Relaxed structures from a DFT study of interstitial H in amorphous In-Ga oxide (In:Ga = 2:1)

They can include metastable forms and reference structures, such as a clean host or a free molecule. Learned potentials proposed many of the starting structures, and made any amorphous part.

A periodic cell (Ga24HIn48O108, charge +1), relaxed in r2SCAN:
181
Lattice="13.1454 0 0 0 13.1454 0 0 0 13.1454" pbc="T T T"
In 7.455 0.8 0.116
Ga 4.753 2.747 0.095
O 8.789 12.271 0.104
Ga 10.747 2.54 0.17
O 11.867 5.983 0.297
O 4.659 6.562 0.485
O 9.706 8.183 0.494
O 11.246 10.773 0.629
O 3.351 11.739 0.598
In 12.142 12.711 0.633
O 2.289 8.695 0.839
O 7.008 5.205 0.873
O 1.476 5.701 0.935
O 5.871 12.756 0.881
O 0.633 0.94 1.007
O 3.734 1.253 1.011
O 9.029 1.956 1.022
O 7.247 9.727 0.964
O 6.32 2.346 1.077
In 9.222 10.404 1.073
In 7.913 7.139 1.165
O 3.819 3.961 1.278
In 13.018 4.471 1.405
In 5.42 10.798 1.396
Ga 12.557 9.806 1.687
O 0.965 10.967 1.784
O 11.408 3.05 1.941
In 10.906 6.916 1.877
In 2.285 13.026 1.943
In 7.836 3.678 2.041
O 12.813 7.974 2.095
In 5.265 5.675 2.34
O 4.375 9.351 2.415
In 5.305 1.031 2.549
O 9.236 5.573 2.458
O 11.402 0.08 2.574
In 9.251 0.71 2.71
Ga 2.894 3.705 2.833
O 6.695 7.241 2.816
In 2.358 9.578 2.828
In 12.861 1.696 2.898
O 1.096 3.375 2.905
O 9.209 11.573 2.868
O 12.154 5.559 3.153
O 9.894 8.154 3.238
O 6.251 4.125 3.333
O 11.8 10.239 3.385
O 7.142 0.755 3.5
O 3.876 12.784 3.479
O 8.982 2.783 3.622
O 6.144 11.074 3.593
O 1.26 0.462 3.742
O 3.632 5.19 3.671
Ga 0.275 6.896 3.703
O 3.939 2.397 3.778
In 10.566 4.141 3.752
O 1.866 7.905 3.925
Ga 10.928 11.826 3.942
In 5.668 8.787 4.023
In 8.521 6.914 4.319
O 1.513 10.639 4.538
In 8.032 10.967 4.542
O 11.998 2.639 4.617
Ga 10.869 8.988 4.591
O 9.67 0.232 4.74
Ga 4.69 11.593 4.666
O 7.615 8.857 4.844
O 1.226 5.686 4.864
O 4.727 7.194 4.933
In 5.135 3.816 5.023
Ga 0.804 12.252 4.959
Ga 2.955 6.525 5.063
O 12.408 7.851 5.063
In 7.994 1.675 5.199
O 4.241 9.935 5.239
In 3.154 1.179 5.312
O 9.836 5.328 5.342
O 10.107 10.624 5.289
O 12.162 12.466 5.329
In 0.384 3.897 5.401
O 7.205 5.91 5.538
In 1.02 9.027 5.78
In 11.15 1.126 5.997
O 9.871 8.017 6.005
O 6.833 3.161 6.148
O 4.434 12.667 6.18
O 1.867 2.758 6.3
O 4.114 5.229 6.338
Ga 5.69 6.459 6.421
O 1.753 13.044 6.385
In 11.297 6.535 6.452
O 7.378 10.877 6.509
O 4.465 2.326 6.585
O 2.464 7.729 6.559
O 9.573 2.475 6.668
In 8.237 4.575 6.815
O 12.288 4.769 6.814
O 7.34 0.66 6.975
In 8.201 8.967 7.031
O 12.608 9.938 7.024
O 5.925 8.17 7.216
In 3.972 9.121 7.163
In 10.889 11.147 7.209
O 12.395 1.941 7.437
O 2.12 10.417 7.492
Ga 3.122 12.032 7.482
Ga 6.036 2.097 7.731
In 3.214 3.905 7.663
In 6.322 12.099 7.734
O 10.322 13.094 7.739
In 1.082 1.348 7.967
Ga 8.917 1.28 8.04
O 6.449 5.495 7.96
In 11.272 3.552 8.213
O 4.573 11.042 8.272
O 9.542 4.804 8.434
O 9.509 10.14 8.375
O 11.269 6.997 8.518
Ga 0.599 10.039 8.498
O 7.613 2.516 8.727
O 8.235 7.622 8.712
O 2.569 0.05 8.854
O 5.432 0.677 8.987
O 4.839 3.28 8.987
O 2.17 5.356 8.972
O 2.122 2.744 9.121
Ga 9.58 6.501 9.172
In 6.161 7.654 9.241
O 3.944 8.501 9.215
O 0.738 8.382 9.282
O 10.109 2.033 9.453
Ga 5.883 4.682 9.511
O 7.61 12.131 9.502
O 12.948 11.251 9.585
In 2.465 7.224 9.766
O 12.464 4.006 9.879
Ga 12.343 7.557 9.895
Ga 8.964 10.919 9.945
Ga 1.144 4.209 9.993
In 3.773 1.686 10.094
O 6.352 9.545 10.085
In 11.234 0.542 10.338
O 0.109 1.019 10.251
O 5.162 6.225 10.339
In 4.41 10.355 10.34
Ga 6.445 0.12 10.487
In 1.378 12.418 10.479
In 8.552 3.006 10.595
O 7.257 4.559 10.716
O 11.221 8.7 10.834
O 10.402 11.849 10.772
O 2.441 10.654 10.932
O 9.948 6.38 10.977
O 0.014 6.382 11.064
O 7.781 1.135 11.287
O 5.241 12.086 11.344
O 8.842 9.765 11.461
In 11.95 10.505 11.463
O 2.562 0.664 11.636
O 1.843 3.715 11.633
In 11.543 4.965 11.587
Ga 9.659 8.058 11.733
O 5.071 1.467 11.807
O 2.636 7.117 11.864
O 4.688 4.126 11.993
O 9.93 3.638 12.06
In 6.853 9.35 12.058
In 0.824 1.917 12.16
In 6.179 5.648 12.162
O 7.5 7.367 12.231
O 0.218 11.926 12.25
O 11.216 0.918 12.497
H 9.354 12.371 12.459
O 4.786 9.49 12.551
Ga 4.228 13.1 12.68
O 12.532 3.331 12.783
In 2.999 5.123 12.756
O 13.127 9.265 12.835
In 1.782 10.486 12.916
In 0.571 7.284 13.041
Ga 3.775 8.069 13.129

A periodic cell (Ga24HIn48O108, charge +1), relaxed in HSE06:
181
Lattice="13.1454 0 0 0 13.1454 0 0 0 13.1454" pbc="T T T"
In 7.426 0.805 0.131
Ga 4.732 2.748 0.105
Ga 10.731 2.55 0.185
O 8.794 12.309 0.156
O 11.849 5.983 0.294
O 4.635 6.545 0.49
O 9.691 8.182 0.495
O 11.24 10.775 0.639
O 3.332 11.752 0.602
In 12.143 12.71 0.64
O 2.303 8.697 0.825
O 6.984 5.157 0.88
O 1.445 5.707 0.897
O 7.249 9.799 0.937
O 5.854 12.753 0.887
O 0.625 0.938 0.996
O 3.725 1.242 1.027
O 8.998 1.97 1.034
O 6.289 2.334 1.093
In 9.216 10.425 1.085
In 7.941 7.046 1.166
O 3.781 3.944 1.268
In 13.006 4.48 1.397
In 5.417 10.793 1.382
Ga 12.55 9.808 1.689
O 0.964 10.943 1.786
O 11.401 3.059 1.945
In 10.908 6.93 1.876
In 2.286 13.037 1.938
In 7.786 3.645 2.068
O 12.799 7.979 2.098
O 9.224 5.616 2.437
In 5.253 5.7 2.351
In 5.296 1.011 2.55
O 4.363 9.417 2.465
O 11.396 0.092 2.562
In 9.25 0.717 2.703
Ga 2.886 3.706 2.835
O 6.689 7.261 2.781
In 2.34 9.565 2.813
In 12.861 1.705 2.891
O 1.09 3.373 2.863
O 9.208 11.573 2.889
O 12.143 5.565 3.139
O 6.227 4.158 3.347
O 9.909 8.155 3.25
O 11.798 10.248 3.387
O 7.149 0.808 3.481
O 3.878 12.803 3.513
O 8.979 2.814 3.622
O 3.609 5.208 3.643
O 6.16 11.09 3.612
O 1.244 0.448 3.702
In 10.57 4.145 3.743
Ga 0.26 6.895 3.709
O 3.936 2.407 3.79
O 1.851 7.901 3.91
Ga 10.93 11.838 3.939
In 5.662 8.786 4.029
In 8.527 6.929 4.307
O 1.519 10.634 4.536
In 8.035 10.934 4.547
O 12.02 2.654 4.616
Ga 10.878 8.997 4.59
O 9.687 0.271 4.718
Ga 4.698 11.585 4.672
O 7.606 8.848 4.847
O 1.216 5.681 4.859
O 4.733 7.175 4.909
Ga 0.815 12.255 4.937
In 5.142 3.8 5.029
Ga 2.95 6.532 5.034
O 12.41 7.854 5.076
In 8.012 1.672 5.196
In 3.196 1.17 5.316
O 9.846 5.34 5.316
O 4.284 9.935 5.277
O 10.114 10.633 5.289
O 12.176 12.486 5.303
In 0.384 3.906 5.429
O 7.227 5.934 5.535
In 1.018 9.035 5.771
In 11.168 1.131 5.99
O 9.877 8.027 6.005
O 6.856 3.154 6.138
O 4.448 12.654 6.193
O 1.883 2.774 6.302
O 4.128 5.21 6.322
O 1.781 13.058 6.35
Ga 5.695 6.449 6.406
In 11.284 6.533 6.45
O 2.465 7.744 6.526
O 7.404 10.858 6.522
O 4.486 2.321 6.584
O 9.591 2.473 6.665
In 8.243 4.585 6.789
O 12.271 4.769 6.815
O 7.34 0.651 6.967
In 8.223 8.96 7.035
O 12.623 9.972 7.022
O 5.891 8.142 7.225
In 3.963 9.117 7.176
In 10.882 11.144 7.202
O 12.41 1.933 7.446
O 2.133 10.423 7.493
Ga 3.138 12.03 7.489
Ga 6.055 2.08 7.73
In 3.24 3.905 7.668
In 6.336 12.083 7.729
O 10.309 13.087 7.671
In 1.115 1.362 7.916
O 6.466 5.458 7.931
Ga 8.935 1.27 8.02
In 11.273 3.543 8.215
O 4.586 11.045 8.29
O 9.554 4.819 8.395
O 9.524 10.14 8.379
O 11.257 7.013 8.506
Ga 0.613 10.042 8.495
O 7.629 2.478 8.732
O 8.22 7.613 8.692
O 2.538 0.048 8.84
O 5.436 0.672 8.993
O 4.851 3.276 8.984
O 2.176 5.347 8.974
O 2.137 2.733 9.111
Ga 9.574 6.504 9.163
In 6.151 7.661 9.235
O 3.918 8.5 9.221
O 0.734 8.371 9.256
O 10.115 2.006 9.456
Ga 5.918 4.671 9.492
O 7.604 12.099 9.505
O 12.992 11.237 9.61
In 2.449 7.218 9.758
O 12.464 4.026 9.867
Ga 12.335 7.563 9.88
Ga 1.149 4.187 9.978
Ga 8.984 10.915 9.952
In 3.788 1.684 10.095
O 6.321 9.512 10.127
O 0.094 1.021 10.332
O 5.21 6.21 10.321
In 11.231 0.571 10.42
In 4.409 10.354 10.354
Ga 6.447 0.09 10.481
In 1.381 12.435 10.494
In 8.545 2.962 10.601
O 7.251 4.507 10.731
O 11.245 8.72 10.834
O 10.428 11.849 10.758
O 9.954 6.404 10.965
O 2.457 10.682 10.959
O 13.13 6.4 11.066
O 7.757 1.112 11.307
O 5.226 12.095 11.345
O 8.832 9.738 11.441
In 11.977 10.515 11.456
O 2.569 0.677 11.626
O 1.827 3.721 11.629
In 11.544 4.962 11.586
Ga 9.706 8.076 11.742
O 5.051 1.478 11.823
O 2.636 7.104 11.845
O 9.943 3.617 12.031
O 4.668 4.13 12.006
In 6.859 9.301 12.079
In 0.839 1.93 12.18
In 6.169 5.615 12.164
O 7.462 7.326 12.279
O 0.216 11.923 12.267
O 11.157 0.904 12.547
H 9.377 12.45 12.539
O 4.795 9.476 12.577
Ga 4.218 13.105 12.681
O 12.521 3.325 12.79
In 2.984 5.119 12.761
O 13.131 9.265 12.838
In 1.781 10.486 12.924
In 0.553 7.286 13.023
Ga 3.769 8.052 13.104

A periodic cell (Ga24HIn48O108, charge +1), relaxed in r2SCAN:
181
Lattice="13.1454 0 0 0 13.1454 0 0 0 13.1454" pbc="T T T"
In 7.384 0.907 0.096
Ga 4.715 2.763 0.098
Ga 10.72 2.549 0.186
O 11.858 5.968 0.297
O 8.878 12.523 0.426
O 4.649 6.565 0.483
O 9.708 8.185 0.502
O 11.248 10.777 0.614
O 3.356 11.741 0.595
In 12.196 12.696 0.653
O 2.289 8.701 0.838
O 6.997 5.199 0.87
O 1.461 5.704 0.937
O 7.251 9.827 0.924
O 5.857 12.783 0.863
O 0.647 0.954 1.003
O 3.714 1.26 1.006
O 8.985 2.06 1.02
In 9.225 10.445 1.044
O 6.269 2.391 1.103
In 7.944 7.095 1.163
O 3.785 3.97 1.274
In 13.011 4.463 1.402
In 5.419 10.826 1.403
Ga 12.552 9.804 1.685
O 0.954 10.981 1.769
O 11.409 3.055 1.948
In 10.915 6.914 1.883
In 2.292 13.027 1.94
In 7.837 3.69 2.061
O 12.82 7.972 2.085
In 5.262 5.696 2.343
O 4.38 9.366 2.41
In 5.292 1.045 2.547
O 9.231 5.581 2.451
O 11.402 0.07 2.558
In 9.215 0.638 2.616
Ga 2.884 3.715 2.839
O 6.701 7.262 2.792
In 2.359 9.581 2.82
In 12.85 1.689 2.901
O 1.086 3.377 2.922
O 9.228 11.496 2.905
O 12.156 5.556 3.157
O 6.247 4.153 3.337
O 9.915 8.136 3.258
O 11.817 10.233 3.389
O 7.145 0.754 3.457
O 3.884 12.785 3.481
O 8.985 2.78 3.622
O 6.158 11.07 3.599
O 1.264 0.461 3.729
O 3.627 5.199 3.666
Ga 0.282 6.892 3.701
O 3.939 2.405 3.775
In 10.568 4.124 3.76
O 1.872 7.906 3.918
Ga 10.926 11.818 3.945
In 5.674 8.786 4.016
In 8.533 6.908 4.328
O 1.528 10.638 4.528
O 12.004 2.63 4.623
Ga 10.886 8.983 4.601
In 8.047 10.929 4.557
O 9.676 0.231 4.681
Ga 4.702 11.589 4.666
O 1.233 5.69 4.867
O 4.744 7.184 4.922
O 7.615 8.832 4.859
Ga 0.81 12.248 4.944
In 5.144 3.816 5.023
Ga 2.965 6.526 5.059
O 12.422 7.844 5.067
In 8.013 1.653 5.164
O 4.254 9.931 5.24
In 3.165 1.173 5.302
O 9.846 5.318 5.346
O 10.128 10.608 5.311
O 12.173 12.464 5.312
In 0.393 3.896 5.38
O 7.218 5.894 5.538
In 1.032 9.026 5.774
In 11.146 1.108 5.977
O 9.883 8.004 6.017
O 6.843 3.139 6.127
O 4.447 12.663 6.178
O 1.87 2.756 6.293
O 4.122 5.226 6.335
Ga 5.705 6.45 6.418
O 1.768 13.037 6.367
In 11.31 6.521 6.454
O 7.39 10.851 6.52
O 4.467 2.322 6.58
O 2.478 7.727 6.553
O 9.581 2.471 6.661
In 8.25 4.547 6.811
O 12.296 4.748 6.809
O 7.335 0.647 6.946
In 8.218 8.948 7.048
O 12.623 9.931 7.025
O 5.929 8.155 7.221
In 3.984 9.116 7.163
In 10.897 11.127 7.23
O 12.39 1.897 7.447
O 2.135 10.41 7.481
Ga 3.131 12.028 7.476
Ga 6.047 2.082 7.706
In 3.22 3.902 7.661
In 6.332 12.088 7.724
O 10.283 13.072 7.657
In 1.1 1.352 7.932
Ga 8.921 1.252 8.017
O 6.46 5.472 7.953
In 11.276 3.525 8.202
O 4.581 11.04 8.272
O 9.518 10.117 8.396
O 9.539 4.775 8.455
O 11.27 6.975 8.522
Ga 0.62 10.031 8.496
O 7.62 2.495 8.708
O 8.238 7.603 8.725
O 2.568 0.054 8.84
O 5.446 0.67 8.981
O 4.844 3.272 8.98
O 2.175 5.352 8.966
O 2.124 2.736 9.12
Ga 9.582 6.479 9.182
In 6.164 7.652 9.245
O 3.949 8.501 9.218
O 0.742 8.372 9.279
O 10.114 1.999 9.438
Ga 5.886 4.675 9.504
O 7.63 12.128 9.486
O 12.982 11.249 9.578
In 2.471 7.219 9.762
O 12.466 4.004 9.866
Ga 12.342 7.554 9.892
Ga 1.144 4.201 9.979
Ga 8.986 10.927 9.957
In 3.8 1.682 10.085
O 6.365 9.545 10.083
O 0.1 1.031 10.327
O 5.165 6.218 10.333
In 4.418 10.355 10.341
In 11.226 0.57 10.422
Ga 6.47 0.107 10.472
In 1.384 12.434 10.474
In 8.564 3.005 10.559
O 7.246 4.536 10.723
O 10.454 11.837 10.71
O 11.222 8.703 10.828
O 2.451 10.669 10.928
O 9.949 6.385 10.989
O 0.009 6.381 11.067
O 7.809 1.119 11.276
O 5.255 12.092 11.335
In 11.965 10.509 11.446
O 8.855 9.8 11.505
O 2.595 0.671 11.623
O 1.833 3.74 11.633
In 11.551 4.957 11.578
Ga 9.67 8.069 11.742
O 5.098 1.479 11.822
O 2.628 7.128 11.862
O 9.952 3.618 12.016
O 4.667 4.133 11.989
In 6.852 9.345 12.057
In 0.873 1.934 12.175
In 6.172 5.644 12.161
O 7.498 7.367 12.238
O 0.23 11.931 12.244
O 4.782 9.491 12.536
O 11.084 0.854 12.579
Ga 4.242 13.104 12.677
O 12.518 3.293 12.784
In 2.989 5.143 12.757
O 13.13 9.269 12.827
In 1.789 10.487 12.907
In 0.56 7.285 13.04
H 9.574 12.859 12.967
Ga 3.774 8.077 13.124

A periodic cell (Ga24HIn48O108, charge +1), relaxed in HSE06:
181
Lattice="13.1454 0 0 0 13.1454 0 0 0 13.1454" pbc="T T T"
In 7.363 0.911 0.116
Ga 4.697 2.762 0.108
Ga 10.706 2.561 0.201
O 11.837 5.968 0.294
O 4.62 6.546 0.493
O 9.689 8.18 0.499
O 8.889 12.572 0.494
O 11.238 10.778 0.623
O 3.34 11.752 0.599
In 12.197 12.695 0.657
O 2.304 8.705 0.824
O 6.972 5.165 0.879
O 1.428 5.709 0.899
O 7.261 9.906 0.885
O 5.847 12.779 0.87
O 0.64 0.951 0.993
O 3.71 1.243 1.022
O 8.963 2.082 1.032
O 6.244 2.381 1.117
In 9.224 10.473 1.069
In 7.957 7.028 1.158
O 3.731 3.941 1.256
In 12.997 4.472 1.4
In 5.415 10.82 1.384
Ga 12.545 9.804 1.685
O 0.954 10.956 1.772
In 10.909 6.923 1.88
In 2.293 13.036 1.935
O 11.404 3.061 1.955
In 7.797 3.674 2.086
O 12.802 7.974 2.087
O 9.216 5.613 2.438
In 5.253 5.731 2.36
O 11.4 0.078 2.548
In 5.288 1.026 2.548
O 4.368 9.434 2.461
In 9.214 0.646 2.613
Ga 2.875 3.716 2.84
O 6.694 7.291 2.759
In 2.342 9.569 2.804
In 12.85 1.696 2.894
O 1.078 3.377 2.895
O 9.226 11.493 2.933
O 12.142 5.562 3.146
O 6.222 4.186 3.347
O 9.926 8.135 3.266
O 7.152 0.8 3.445
O 11.813 10.24 3.388
O 3.888 12.805 3.516
O 8.976 2.816 3.631
O 3.601 5.222 3.629
O 6.175 11.082 3.619
O 1.248 0.445 3.689
Ga 0.265 6.894 3.704
O 3.94 2.416 3.786
In 10.573 4.125 3.757
O 1.856 7.904 3.901
Ga 10.929 11.829 3.943
In 5.669 8.789 4.026
In 8.54 6.92 4.316
O 1.532 10.632 4.526
O 12.024 2.641 4.622
Ga 10.893 8.99 4.597
In 8.05 10.899 4.567
O 9.695 0.268 4.661
Ga 4.712 11.581 4.671
O 1.223 5.688 4.857
O 4.749 7.164 4.892
O 7.608 8.823 4.865
Ga 0.822 12.25 4.922
In 5.156 3.797 5.029
Ga 2.959 6.534 5.024
O 12.423 7.848 5.078
In 8.033 1.651 5.164
In 3.212 1.163 5.303
O 9.855 5.329 5.326
O 4.295 9.932 5.278
O 10.138 10.615 5.311
O 12.188 12.482 5.289
In 0.396 3.906 5.397
O 7.237 5.915 5.531
In 1.03 9.032 5.765
In 11.166 1.113 5.974
O 9.89 8.011 6.014
O 6.868 3.131 6.12
O 4.464 12.65 6.192
O 1.891 2.774 6.287
O 4.136 5.205 6.314
O 1.799 13.051 6.329
Ga 5.707 6.438 6.4
In 11.3 6.519 6.451
O 2.479 7.741 6.518
O 7.415 10.834 6.536
O 4.49 2.316 6.579
O 9.601 2.465 6.662
In 8.255 4.561 6.785
O 12.282 4.747 6.804
O 7.341 0.637 6.944
In 8.243 8.941 7.05
O 12.641 9.962 7.025
O 5.89 8.123 7.227
In 3.973 9.112 7.177
In 10.896 11.124 7.221
O 12.408 1.892 7.455
O 2.148 10.417 7.482
Ga 3.147 12.026 7.484
O 10.283 13.064 7.611
Ga 6.066 2.066 7.708
In 3.246 3.904 7.663
In 6.346 12.073 7.723
In 1.135 1.365 7.871
O 6.476 5.433 7.921
Ga 8.941 1.247 8.003
In 11.281 3.519 8.202
O 4.593 11.043 8.29
O 9.554 4.792 8.412
O 9.536 10.117 8.393
O 11.26 6.991 8.509
Ga 0.636 10.033 8.493
O 7.635 2.459 8.717
O 8.222 7.593 8.7
O 2.536 0.05 8.826
O 5.448 0.667 8.99
O 4.852 3.269 8.979
O 2.181 5.342 8.967
O 2.136 2.724 9.103
Ga 9.578 6.483 9.17
In 6.154 7.66 9.238
O 3.923 8.501 9.225
O 0.742 8.36 9.254
O 10.118 1.976 9.446
Ga 5.922 4.664 9.486
O 7.623 12.098 9.494
O 13.022 11.232 9.603
In 2.458 7.211 9.756
O 12.466 4.023 9.854
Ga 12.339 7.557 9.876
Ga 1.149 4.177 9.963
Ga 9.003 10.919 9.955
In 3.809 1.683 10.087
O 6.333 9.517 10.116
O 5.211 6.203 10.312
O 0.077 1.026 10.409
In 4.415 10.355 10.354
Ga 6.468 0.08 10.471
In 11.216 0.585 10.485
In 1.383 12.451 10.488
In 8.555 2.962 10.571
O 7.241 4.486 10.739
O 10.475 11.833 10.697
O 11.251 8.718 10.829
O 9.951 6.407 10.975
O 2.466 10.697 10.955
O 13.125 6.397 11.07
O 7.782 1.096 11.3
O 5.239 12.099 11.338
In 11.99 10.518 11.439
O 8.848 9.766 11.469
O 2.597 0.685 11.613
O 1.818 3.739 11.624
In 11.55 4.954 11.578
Ga 9.719 8.086 11.747
O 5.075 1.489 11.836
O 2.629 7.112 11.844
O 9.964 3.598 11.991
O 4.649 4.138 12.003
In 6.861 9.306 12.07
In 0.874 1.946 12.193
In 6.159 5.613 12.163
O 7.447 7.333 12.28
O 0.229 11.922 12.262
O 11.043 0.845 12.623
O 4.796 9.476 12.564
Ga 4.229 13.109 12.677
O 12.507 3.296 12.796
In 2.97 5.135 12.761
O 13.131 9.268 12.835
In 1.787 10.486 12.915
In 0.539 7.286 13.024
Ga 3.768 8.058 13.1
H 9.594 12.938 13.066

A periodic cell (Ga24HIn48O108, charge +1), relaxed in r2SCAN:
181
Lattice="13.1454 0 0 0 13.1454 0 0 0 13.1454" pbc="T T T"
In 7.457 0.907 0.117
Ga 4.749 2.769 0.073
Ga 10.725 2.604 0.226
O 11.854 5.919 0.307
O 4.681 6.602 0.45
O 9.692 8.168 0.509
O 11.226 10.772 0.589
O 3.319 11.752 0.585
O 8.927 12.697 0.645
In 12.296 12.622 0.742
O 2.277 8.714 0.819
O 5.842 12.774 0.825
O 7.095 5.369 0.88
O 1.474 5.685 0.914
O 7.237 9.77 0.924
O 0.67 0.965 0.999
O 3.743 1.282 0.998
O 9.004 2.194 1.013
In 9.165 10.643 0.957
O 6.304 2.41 1.068
In 7.796 7.429 1.131
O 3.81 3.989 1.256
In 13.03 4.452 1.421
In 5.4 10.843 1.425
Ga 12.493 9.743 1.661
O 0.869 10.982 1.735
In 10.837 6.823 1.87
In 2.332 13.076 1.934
O 11.456 3.049 1.991
In 7.911 3.762 2.041
O 12.775 7.916 2.056
In 5.29 5.693 2.288
O 4.354 9.388 2.42
In 5.333 1.086 2.528
O 11.45 0.025 2.615
In 9.227 0.6 2.579
O 9.288 5.44 2.586
Ga 2.919 3.748 2.833
O 6.665 7.288 2.825
In 2.323 9.601 2.794
In 12.86 1.676 2.91
O 9.262 11.395 2.946
O 1.121 3.381 2.968
O 12.173 5.517 3.188
O 6.266 4.141 3.274
O 9.884 8.041 3.273
O 11.816 10.162 3.389
O 7.142 0.699 3.462
O 3.918 12.816 3.475
O 9.01 2.699 3.627
O 3.666 5.242 3.646
O 6.166 11.046 3.594
O 1.286 0.461 3.72
Ga 0.259 6.895 3.685
O 3.973 2.44 3.768
In 10.56 4.079 3.819
O 1.843 7.929 3.901
Ga 10.936 11.761 3.948
In 5.652 8.807 4.041
In 8.507 6.839 4.343
O 1.526 10.639 4.514
Ga 10.861 8.915 4.587
In 8.057 10.889 4.561
O 9.682 0.163 4.697
O 12.04 2.572 4.673
Ga 4.73 11.618 4.665
O 1.256 5.717 4.855
O 7.603 8.793 4.888
Ga 0.827 12.252 4.933
In 5.203 3.86 5.002
O 4.713 7.245 4.988
In 8.029 1.604 5.146
Ga 2.964 6.55 5.053
O 12.403 7.803 5.075
In 3.206 1.193 5.279
In 0.427 3.918 5.288
O 4.258 9.975 5.261
O 10.14 10.545 5.318
O 12.191 12.413 5.336
O 9.815 5.263 5.426
O 7.145 5.823 5.509
In 1.008 9.02 5.754
In 11.161 1.049 5.971
O 9.87 7.96 6.038
O 6.861 3.099 6.099
O 4.486 12.697 6.174
O 1.852 2.76 6.278
O 4.12 5.233 6.317
O 1.807 13.049 6.337
Ga 5.691 6.457 6.44
In 11.301 6.471 6.476
O 7.402 10.847 6.523
O 4.464 2.357 6.579
O 2.448 7.741 6.56
O 9.631 2.41 6.659
O 12.309 4.671 6.78
In 8.214 4.529 6.852
O 7.374 0.639 6.971
O 12.627 9.871 7.032
In 8.2 8.924 7.059
O 5.928 8.153 7.249
In 3.973 9.111 7.156
In 10.886 11.009 7.215
O 2.13 10.442 7.479
Ga 3.154 12.043 7.456
O 12.32 1.653 7.657
Ga 6.035 2.098 7.702
In 3.233 3.933 7.656
In 6.349 12.081 7.738
O 10.322 12.978 7.746
In 1.161 1.377 7.868
Ga 8.883 1.29 8.022
O 6.455 5.451 7.953
In 11.274 3.491 8.191
O 4.582 11.043 8.251
O 9.484 10.102 8.425
O 9.562 4.772 8.453
O 11.278 6.979 8.53
Ga 0.613 10.096 8.49
O 7.608 2.583 8.675
O 8.23 7.582 8.737
O 2.597 0.073 8.824
O 5.45 0.686 8.964
O 4.837 3.289 8.991
O 2.167 5.383 8.961
O 2.128 2.76 9.091
Ga 9.587 6.472 9.191
O 3.92 8.497 9.218
In 6.163 7.662 9.272
O 10.099 1.96 9.398
O 0.691 8.476 9.358
Ga 5.917 4.661 9.53
O 12.926 11.409 9.454
O 7.624 12.167 9.496
In 11.43 0.33 9.604
O 12.472 4.022 9.839
In 2.393 7.263 9.758
Ga 12.285 7.62 9.926
Ga 1.147 4.208 9.956
O 6.344 9.593 10.018
Ga 9.002 10.997 9.964
In 3.786 1.69 10.069
O 0.113 1.03 10.307
In 4.375 10.366 10.305
O 5.213 6.216 10.356
Ga 6.443 0.139 10.483
In 1.393 12.461 10.462
In 8.605 2.978 10.567
O 10.48 11.926 10.644
O 7.296 4.532 10.731
O 11.135 8.77 10.822
O 2.405 10.669 10.891
O 9.964 6.413 10.992
O 13.125 6.429 11.067
O 7.769 1.153 11.276
O 5.241 12.082 11.317
In 11.883 10.564 11.486
O 2.584 0.683 11.622
O 1.834 3.745 11.611
In 11.558 4.963 11.56
O 8.845 9.932 11.572
O 5.076 1.478 11.787
O 2.619 7.129 11.85
Ga 9.588 8.088 11.755
O 9.986 3.627 11.997
O 4.72 4.159 11.992
In 6.816 9.476 11.991
In 0.847 1.932 12.14
O 7.515 7.494 12.138
In 6.251 5.667 12.161
O 0.22 11.924 12.214
O 4.757 9.515 12.507
In 3.012 5.147 12.724
Ga 4.252 13.105 12.673
O 11.05 0.817 12.775
O 12.516 3.269 12.795
O 13.095 9.255 12.81
H 10.191 0.323 12.874
In 1.751 10.487 12.885
In 0.537 7.274 13.053
Ga 3.761 8.088 13.092
